Relaxed crystal structures

Bi2Ge3Te6 (R-3m), relaxed in r2SCAN+D4:
{"group": "R-3m", "cell": {"a": 4.288, "c": 62.949}, "sites": [["Ge", "3a", 0, 0, 0], ["Te", "6c", 0, 0, 0.3601], ["Ge", "6c", 0, 0, 0.7204], ["Te", "6c", 0, 0, 0.0801], ["Bi", "6c", 0, 0, 0.4471], ["Te", "6c", 0, 0, 0.8085]]}

BiGe3Te2 (R-3m), relaxed in r2SCAN+D4:
{"group": "R-3m", "cell": {"a": 4.19, "c": 69.666}, "sites": [["Ge", "6c", 0, 0, 0.6721], ["Ge", "6c", 0, 0, 0.7075], ["Ge", "6c", 0, 0, 0.0513], ["Te", "6c", 0, 0, 0.0885], ["Bi", "6c", 0, 0, 0.4513], ["Te", "6c", 0, 0, 0.8109]]}

Bi2Ge3Te6 (Cm), relaxed in r2SCAN+D4:
{"group": "Cm", "cell": {"a": 7.517, "b": 13.064, "c": 7.543, "beta": 109.9}, "sites": [["Bi", "4b", 0, 0.1559, 0], ["Ge", "2a", -0.0131, 0, 0.5066], ["Ge", "4b", 0.012, 0.3047, 0.5085], ["Te", "2a", 0.2411, 0, 0.2841], ["Te", "2a", 0.7353, 0, 0.757], ["Te", "4b", 0.2469, 0.3363, 0.2856], ["Te", "4b", 0.7458, 0.3423, 0.7566]]}

Bi2Ge2Te5 (P-3m1), relaxed in r2SCAN+D4:
{"group": "P-3m1", "cell": {"a": 4.228, "c": 18.919}, "sites": [["Te", "1a", 0, 0, 0], ["Bi", "2d", "1/3", "2/3", 0.1119], ["Te", "2d", "1/3", "2/3", 0.7937], ["Te", "2c", 0, 0, 0.3749], ["Ge", "2d", "1/3", "2/3", 0.4492]]}
